Relaxed structures: amorphous Ta46Ti31W23 oxide

A learned potential made each cell by melting and quenching, and DFT then relaxed it at 0 K.

A cell of the glass, with its volume free (O74Ta14Ti9W7), relaxed in r2SCAN+rVV10:
104
Lattice="11.5056 0 0 0 11.5056 0 0 0 11.5056" pbc="T T T"
O 7.677 2.777 0.187
O 8.823 0.376 0.345
O 7.674 9.034 0.255
O 11.298 7.717 0.371
Ta 9.438 8.208 0.538
Ta 0.693 2.328 0.73
W 1.638 7.838 0.73
O 5.186 10.216 1.086
O 3.514 5.304 1.157
O 7.86 5.099 1.629
O 0.885 3.882 1.679
O 1.299 6.454 1.817
O 3.148 8.232 1.756
O 9.864 9.803 1.898
W 7.696 3.305 1.981
O 0.933 9.359 2.006
O 9.115 7.269 2.149
Ti 8.918 0.018 2.188
O 0.639 1.182 2.197
O 8.737 1.866 2.461
Ti 2.191 4.972 2.631
O 6.127 3.105 2.747
O 7.397 10.863 2.749
O 3.408 3.569 2.758
O 4.999 0.865 2.941
Ta 5.474 10.515 2.924
W 11.246 9.777 3.258
Ta 8.38 6.027 3.368
O 5.688 8.565 3.383
O 8.768 4.079 3.569
O 3.66 10.193 3.594
O 10.32 11.47 3.573
Ta 3.389 8.327 3.749
Ta 4.299 2.386 3.814
O 6.549 6.071 3.785
O 3.172 6.25 3.773
O 2.45 1.719 4.015
O 10.645 8.375 4.135
Ta 0.712 1.103 4.192
O 1.085 4.989 4.214
O 0.919 10.679 4.38
O 10.972 2.498 4.452
O 1.76 8.13 4.599
O 9.862 5.85 4.735
O 8.217 7.6 4.811
O 6.021 10.783 5.003
O 4.83 3.724 5.145
Ti 10.146 3.952 5.112
Ta 6.159 7.499 5.066
Ti 1.799 6.282 5.215
O 4.356 8.059 5.4
O 4.275 1.315 5.601
W 9.958 7.537 5.917
O 1.185 1.09 6.193
O 0.128 6.987 6.216
O 8.851 3.419 6.275
O 5.74 6.054 6.268
W 5.717 0.197 6.477
O 11.373 4.216 6.538
O 2.921 5.61 6.538
O 9.976 9.291 6.482
O 6.704 1.735 6.568
Ta 4.558 4.645 6.718
O 6.663 8.564 6.67
O 9.31 0.597 6.865
Ta 2.834 1.204 7.051
O 9.104 6.831 7.32
Ti 8.409 2.078 7.398
O 4.143 11.25 7.39
O 3.351 3.003 7.48
O 6.766 10.868 7.676
Ti 9.917 10.679 7.81
O 5.7 4.125 8.147
Ta 11.162 4.002 8.371
W 7.003 8.964 8.398
O 0.195 10.385 8.374
O 9.879 2.668 8.676
O 8.698 9.48 8.706
O 2.425 1.101 8.88
O 7.092 7.284 8.993
O 10.555 5.578 9.095
O 7.596 1.941 9.213
O 1.164 3.48 9.231
Ti 8.738 6.125 9.189
O 7.994 4.581 9.348
O 9.893 0.243 9.443
O 5.762 9.554 9.615
Ta 3.069 2.822 9.669
O 3.422 4.742 9.701
Ti 6.369 3.538 9.754
O 4.866 2.367 9.929
W 0.205 10.535 10.227
Ta 9.08 1.648 10.511
O 8.966 6.89 10.819
O 1.486 9.461 10.844
O 10.3 9.673 10.849
O 2.508 7.034 10.885
O 5.778 4.724 10.978
O 0.542 0.543 11.087
Ta 4.197 5.81 11.107
O 10.492 2.645 11.349
O 2.408 2.445 11.407
O 5.216 7.425 11.363
Ti 5.928 9.052 11.412

A cell of the glass, with its volume free (O74Ta14Ti9W7), relaxed in r2SCAN+rVV10:
104
Lattice="11.6348 0 0 0 11.6348 0 0 0 11.6348" pbc="T T T"
O 0.871 8.457 0.078
O 3.098 9.851 0.077
O 8.571 4.255 0.222
O 3.681 2.378 0.447
O 3.97 5.312 0.445
O 10.394 6.403 0.54
O 5.872 9.713 0.78
Ti 7.372 3.139 1.019
Ti 1.355 10.308 0.96
O 10.922 2.236 1.324
O 2.002 0.255 1.498
Ta 9.896 0.687 1.574
O 8.301 1.862 1.739
O 11.187 10.688 1.727
O 6.626 6.421 1.81
O 1.35 6.458 1.804
O 5.959 3.831 2.025
Ta 4.796 5.736 2.017
O 11.062 4.572 2.176
W 11.332 6.454 2.229
O 4.205 7.445 2.463
O 10.926 8.207 2.508
O 1.592 2.733 2.568
O 2.178 9.508 2.562
O 8.37 8.717 2.718
O 8.871 11.153 2.668
O 4.387 1.337 2.791
Ti 10.032 9.794 2.994
Ta 2.499 1.214 3.055
Ta 11.363 3.023 3.139
O 9.137 6.078 3.125
W 7.752 7.113 3.091
O 10.86 1.096 3.439
Ti 4.843 2.989 3.432
O 4.127 4.776 3.474
Ta 3.309 8.675 3.744
O 9.749 3.337 4.227
O 11.488 6.257 4.171
O 5.174 9.314 4.159
O 2.376 7.218 4.376
O 1.558 0.387 4.458
O 3.227 2.542 4.606
O 10.605 10.245 4.63
O 6.071 2.799 4.672
O 6.983 7.191 4.692
O 0.746 3.598 4.867
Ti 11.429 0.176 5.1
O 2.838 9.637 5.409
Ta 1.016 6.502 5.584
Ti 5.94 8.703 5.621
Ti 2.247 3.427 5.894
O 4.725 7.363 6.023
O 10.583 1.471 6.06
Ta 9.554 3.111 6.073
O 2.581 5.35 6.117
O 7.787 9.19 6.219
O 9.161 5.036 6.329
O 0.873 8.185 6.33
O 7.891 2.45 6.509
O 6.19 4.935 6.511
Ta 5.969 2.936 6.57
O 0.499 10.963 6.72
O 4.12 3.634 6.811
Ta 4.489 5.644 6.814
O 5.254 1.183 6.893
O 5.456 9.974 6.915
Ta 1.832 9.784 6.992
O 0.128 5.712 7.085
O 1.502 2.742 7.476
O 9.731 7.563 7.546
Ti 10.051 5.683 7.712
O 10.512 3.538 7.785
W 8.651 8.999 7.789
O 3.096 10.986 7.869
Ta 4.937 11.33 8.064
O 9.436 10.555 8.347
O 6.393 3.14 8.557
O 4.452 6.163 8.558
Ta 0.193 2.595 8.833
O 1.57 8.847 8.769
O 6.847 0.239 8.867
O 11.186 0.873 8.907
O 7.477 8.541 8.947
O 9.041 5.367 9.334
O 4.458 1.229 9.529
W 7.121 1.859 9.585
O 8.817 2.124 9.613
O 11.261 6.436 9.738
O 5.075 10.164 9.679
O 3.656 4.085 9.829
O 10.75 9.049 9.863
Ta 10.633 11.005 9.974
O 1.636 2.064 10.132
W 0.625 7.913 10.053
O 2.167 6.671 10.179
O 11.275 3.771 10.309
Ti 3.758 6 10.32
W 3.385 2.409 10.396
Ta 10.009 5.049 10.87
O 4.782 7.506 10.908
O 0.592 10.959 10.918
W 4.718 9.301 11.215
O 6.527 2.201 11.285
O 9.569 11.627 11.372

A cell of the glass, with its volume free (O69Ta12Ti9W7), relaxed in r2SCAN+rVV10:
97
Lattice="11.1641 0 0 0 11.1641 0 0 0 11.1641" pbc="T T T"
O 10.5 1.321 0.311
O 5.271 1.779 0.44
O 1.661 7.867 0.661
O 2.696 1.362 0.795
O 7.924 9.219 0.875
O 10.959 3.785 0.971
O 1.088 10.556 1.132
Ti 3.529 7.195 1.257
W 6.942 7.752 1.297
O 6.233 4.082 1.4
Ta 6.782 2.275 1.534
O 3.163 5.485 1.484
Ti 2.16 3.56 1.738
O 5.328 6.626 1.66
O 10.158 9.063 1.848
O 7.11 0.234 1.878
W 0.72 8.745 1.998
Ta 10.315 2.248 2.09
O 8.53 2.789 2.216
O 4.124 10.956 2.241
Ti 4.876 4.803 2.332
O 8.018 6.875 2.278
O 5.839 8.966 2.345
Ti 8.643 10.335 2.313
O 3.76 3.26 2.394
Ta 2.312 0.347 2.491
O 1.151 1.959 2.514
O 9.839 0.465 2.713
O 1.233 4.698 2.916
O 3.209 7.842 2.899
Ti 5.747 10.613 2.989
O 0.667 7.454 3.231
O 1.581 9.817 3.324
O 6.063 1.942 3.369
O 10.531 3.24 3.828
O 7.773 9.935 3.855
O 5.374 4.599 4.037
O 2.759 0.751 4.294
W 0.578 4.368 4.601
Ta 2.168 7.662 4.616
O 9.364 7.915 4.788
O 5.147 10.377 4.839
Ti 6.01 3.061 4.852
O 2.175 3.381 4.92
O 2.109 5.937 5.034
O 10.717 5.776 5.103
Ti 2.972 1.962 5.585
Ta 8.216 9.059 5.649
O 7.423 1.792 5.715
O 3.728 8.268 5.689
O 6.496 8.146 5.843
O 0.766 8.273 5.756
O 4.73 2.422 5.884
O 7.105 4.281 5.956
O 9.246 10.735 6.003
O 0.067 3.561 6.299
W 5.078 9.317 6.296
Ta 10.427 7.241 6.418
O 6.85 10.424 6.787
W 8.082 0.688 6.9
O 1.81 1.588 6.919
O 9.256 5.691 7.218
O 9.094 8.383 7.223
W 7.716 4.861 7.519
O 4.053 10.309 7.472
O 9.682 1.634 7.585
O 3.562 4.847 7.59
Ta 0.363 2.44 7.775
O 0.211 7.031 8.037
O 6.522 6.007 8.203
O 5.21 8.315 8.274
O 7.503 0.985 8.617
O 7.936 3.528 8.633
O 1.343 3.81 8.703
O 2.35 8.324 8.929
O 0.714 1.068 9.134
W 3.221 4.488 9.222
O 3.783 2.654 9.326
Ta 3.789 9.441 9.297
O 10.31 3.235 9.497
Ti 5.567 6.965 9.549
Ta 9.019 1.697 9.703
Ti 0.825 7.494 9.661
O 1.985 5.829 9.836
O 9.614 11.069 9.759
O 4.616 5.401 10.02
O 4.978 10.84 10.023
O 0.117 9.154 10.101
O 2.508 10.761 10.052
Ta 0.355 4.473 10.443
Ta 3.9 1.15 10.521
O 10.792 6.167 10.538
Ta 0.313 11 10.462
O 6.95 7.091 10.696
O 4.356 8.083 10.709
O 7.851 2.071 11.055
O 2.12 3.754 11.068

A cell of the glass, with its volume free (O71Ta14Ti9W6), relaxed in r2SCAN+rVV10:
100
Lattice="11.2895 0 0 0 11.2895 0 0 0 11.2895" pbc="T T T"
Ti 4.182 4.163 0.139
O 2.816 5.417 0.216
O 5.719 5.161 0.275
O 1.484 3.263 0.361
O 10.59 1.816 0.503
O 6.954 9.496 0.634
O 7.928 1.514 0.788
O 8.289 4.104 0.949
O 9.931 9.263 0.999
O 8.19 7.06 1.089
Ta 5.092 9.813 1.145
O 3.118 9.739 1.152
Ta 1.114 1.621 1.278
Ti 7.18 5.482 1.278
O 4.22 2.992 1.463
O 0.609 5.402 1.831
Ta 8.247 8.792 1.773
O 0.402 11.11 1.768
O 5.012 8.025 1.932
O 5.441 0.155 2.038
O 2.732 0.934 2.362
O 0.597 8.097 2.444
W 7.57 1.338 2.495
O 7.95 10.789 2.755
O 0.909 2.504 2.947
Ta 4.309 1.608 2.96
O 6.233 2.471 2.957
O 6.666 5.895 2.958
Ta 11.276 9.809 2.98
O 9.017 2.176 3.083
Ta 0.727 6.361 3.44
O 7.077 8.583 3.381
O 9.539 9.121 3.515
Ta 5.491 7.261 3.665
O 10.673 0.271 4.138
O 4.33 5.784 4.115
O 4.127 8.932 4.15
O 3.484 3.04 4.179
O 1.567 4.881 4.332
O 10.395 6.419 4.304
O 1.327 9.868 4.353
O 1.967 7.388 4.479
O 4.766 0.69 4.571
O 7.781 0.875 4.747
O 10.514 3.003 4.74
Ta 7.944 10.002 4.689
Ta 1.151 3.084 4.762
W 9.62 1.406 4.981
Ta 4.592 4.203 5.201
W 2.705 8.915 5.183
O 5.748 7.59 5.518
O 6.511 5.052 5.558
O 8.177 8.177 5.59
O 1.721 1.544 5.727
O 5.694 2.754 5.792
O 6.443 10.151 5.818
Ti 9.68 7.174 5.873
O 9.273 10.516 5.945
Ti 5.672 0.931 6.217
O 3.022 10.373 6.377
O 0.643 3.881 6.593
O 9.953 1.552 6.721
O 10.694 8.323 6.689
O 3.681 4.253 6.813
O 2.873 7.943 6.772
O 9.04 5.849 6.941
O 8.291 3.411 7.114
W 7.369 4.945 7.112
Ta 6.63 8.376 7.082
Ti 1.918 0.461 7.257
O 7.1 1.048 7.415
O 0.433 10.799 7.441
O 4.397 1.368 7.491
Ta 9.926 9.937 7.804
O 6.794 6.643 7.857
O 8.114 9.182 7.917
Ti 4.576 3.126 8.096
Ti 3.408 9.139 8.106
O 5.199 9.098 8.065
Ti 8.551 1.731 8.226
O 6.105 4.152 8.242
O 1.747 1.97 8.404
Ta 0.57 3.382 8.35
O 9.375 0.144 8.79
O 2.825 10.85 8.816
O 10.236 2.83 9.132
O 10.272 8.77 9.319
O 1.243 4.788 9.365
O 2.976 8.572 9.74
O 7.921 2.51 9.766
O 4.048 3.329 9.773
W 2.737 10.314 10.688
O 4.696 10.396 10.684
O 0.969 9.748 10.799
O 0.465 6.877 10.945
Ti 10.982 8.533 10.899
O 2.207 0.713 11.132
Ta 9.275 2.93 11.054
O 10.521 4.45 11.057
W 0.972 5.112 11.277

A cell of the glass, with its volume free (O74Ta14Ti9W7), relaxed in r2SCAN+rVV10:
104
Lattice="11.3437 0 0 0 11.3437 0 0 0 11.3437" pbc="T T T"
O 1.808 0.113 0.21
O 9.62 7.421 0.199
O 4.774 10.625 0.243
Ti 6.006 9.111 0.624
O 0.712 5.163 0.817
Ti 5 2.843 0.892
Ta 8.234 3.795 0.943
O 0.699 2.359 1.012
O 1.232 7.839 1.123
O 4.195 4.505 1.283
O 4.027 7.268 1.445
O 6.744 7.514 1.419
O 8.901 5.445 1.578
W 5.216 6.053 1.557
O 9.058 2.418 1.727
O 8.742 9.415 1.797
O 10.998 11.197 1.818
Ta 9.046 11.278 1.765
Ta 1.226 0.831 1.971
O 6.646 4.19 1.99
Ta 8.812 7.41 2.028
Ta 0.639 6.248 2.424
O 7.301 0.228 2.501
O 5.206 2.203 2.499
O 5.145 9.539 2.454
O 2.807 11.135 2.533
O 2.511 2.452 2.729
O 10.497 7.44 2.838
O 2.111 6.291 3.341
O 5.466 5.838 3.406
Ti 5.952 3.669 3.635
O 11.133 4.851 3.591
W 4.141 10.466 3.621
O 7.864 7.066 3.684
O 9.353 0.327 3.78
O 0.681 1.108 3.885
O 7.097 2.34 4.314
Ta 7.423 0.373 4.448
W 2.826 2.501 4.462
O 5.568 11.308 4.512
O 4.326 3.497 4.632
O 3.389 9.317 4.613
O 7.175 4.578 4.849
O 3.238 0.867 4.927
Ti 10.665 0.918 5.024
Ta 6.602 6.608 5.042
O 9.997 2.713 5.18
O 9.782 8.057 5.323
O 1.515 3.405 5.371
Ta 11.158 4.379 5.381
O 5.791 8.324 5.396
O 7.715 10.001 5.421
O 10.583 10.636 5.904
Ta 8.069 3.178 5.976
O 8.234 1.208 6.059
O 9.321 4.813 6.114
O 5.199 5.638 6.098
O 0.113 6.047 6.161
Ti 9.369 9.474 6.346
O 7.787 6.869 6.467
Ti 9.757 6.754 6.585
O 0.474 1.218 6.671
W 6.329 9.363 6.892
O 6.403 3.165 7.055
O 5.23 10.638 7.064
O 3.404 3.38 7.544
O 11.172 3.559 7.545
Ta 4.969 4.542 7.563
O 9.898 8.275 7.718
O 7.889 9.988 7.88
O 8.641 3.177 7.962
O 5.782 8.178 8.12
W 0.075 1.818 8.276
O 9.955 6.009 8.65
O 6.7 5.017 8.664
O 4.43 5.958 8.682
O 10.048 0.806 8.798
Ti 9.87 4.259 8.85
O 3.859 0.552 9.084
O 7.281 1.181 9.122
O 1.577 1.511 9.17
Ti 3.367 2.516 9.176
Ta 7.053 3.036 9.276
O 5.117 3.157 9.324
Ta 6.005 6.737 9.53
O 7.827 7.358 9.553
Ta 9.678 7.775 9.721
Ta 8.338 10.966 9.698
O 0.381 7.734 9.757
O 11.052 3.308 9.939
O 9.721 9.659 9.863
O 2.515 3.731 10.21
O 2.778 9.452 10.22
O 8.586 3.961 10.314
O 2.73 6.508 10.503
O 5.274 8.161 10.68
W 3.395 11.208 10.677
W 1.831 7.919 10.788
O 7.149 9.998 10.772
Ti 1.014 3.696 11.206
O 5.998 5.709 11.18
O 8.933 0.488 11.305
O 3.846 1.732 11.301
O 6.69 2.799 11.27

A cell of the glass, with its volume free (O69Ta12Ti9W7), relaxed in r2SCAN+rVV10:
97
Lattice="10.7956 0 0 0 10.7956 0 0 0 10.7956" pbc="T T T"
O 7.925 1.579 0.136
O 9.052 4.335 0.107
W 6.059 1.608 0.163
Ta 5.979 6.975 0.348
Ta 1.207 10.451 0.276
O 4.55 0.662 0.746
O 5.74 3.181 0.729
O 6.602 8.743 0.853
O 7.522 6.109 0.967
O 2.197 6.493 1.009
O 2.873 9.462 0.965
O 10.451 1.728 1.256
O 2.593 3.698 1.26
O 0.268 9.527 1.617
Ti 8.73 1.34 1.816
O 0.078 4.429 1.826
O 1.995 0.917 1.856
O 6.771 0.636 2.043
Ta 1.113 2.727 1.985
Ta 8.8 5.049 2.029
O 10.007 6.747 1.966
O 8.78 10.159 2.046
O 5.115 6.737 2.109
Ta 3.711 0.079 2.379
O 8.445 3.159 2.408
Ti 1.001 6.096 2.383
W 6.923 9.59 2.528
O 5.053 9.533 2.678
Ta 9.912 8.619 2.807
O 8.038 8.073 2.905
O 6.981 5.184 3.134
O 4.386 4.224 3.265
O 4.331 1.496 3.448
O 0.949 7.764 3.399
W 5.377 5.701 3.633
O 2.484 9.795 3.579
O 9.092 1.251 3.794
O 0.992 2.685 3.794
O 1.652 5.258 3.825
O 9.429 4.934 3.88
Ti 9.046 3.203 4.384
O 3.411 6.869 4.44
O 6.894 9.727 4.404
O 9.865 9.469 4.487
W 2.423 8.393 4.724
Ti 4.388 2.831 4.808
O 6.002 7.104 4.798
O 7.575 3.431 5.246
O 4.251 9.142 5.175
Ta 9.705 0.358 5.444
O 0.807 0.56 5.393
O 2.847 3.635 5.399
O 5.306 4.608 5.355
O 3.187 1.29 5.673
W 1.967 5.488 5.7
O 1.162 7.105 5.732
Ta 1.31 2.353 5.824
O 10.088 2.402 5.815
Ta 6.048 8.678 5.844
O 7.975 0.762 6.293
O 5.464 2.374 6.333
O 2.167 9.274 6.308
O 0.729 4.415 6.392
Ti 3.621 10.535 6.507
W 6.511 4.066 6.792
O 7.611 5.562 6.776
O 5.562 10.455 6.774
O 7.705 8.3 6.869
O 3.225 5.805 6.957
O 10.064 10.259 7.193
O 5.035 7.763 7.314
Ti 6.683 1.054 7.484
O 1.624 2.208 7.668
O 7.334 2.899 7.893
O 5.397 4.887 7.99
Ta 8.144 6.906 8.077
O 3.402 0.118 8.243
O 9.613 5.62 8.376
Ti 4.432 6.478 8.355
O 9.908 2.669 8.759
Ta 9.259 9.981 8.809
O 7.572 10.724 8.759
Ti 2.88 1.745 8.879
O 5.555 1.563 9.219
O 6.728 6.762 9.246
O 9.189 8.137 9.16
O 3.479 3.463 9.337
O 2.717 6.384 9.329
W 10.103 4.217 9.457
O 1.496 9.006 9.801
O 1.009 4.43 9.971
O 4.519 7.95 10.029
O 10.295 10.706 10.138
O 1.835 1.293 10.219
Ta 2.98 4.785 10.518
O 4.75 5.498 10.618
Ti 2.76 7.965 10.595
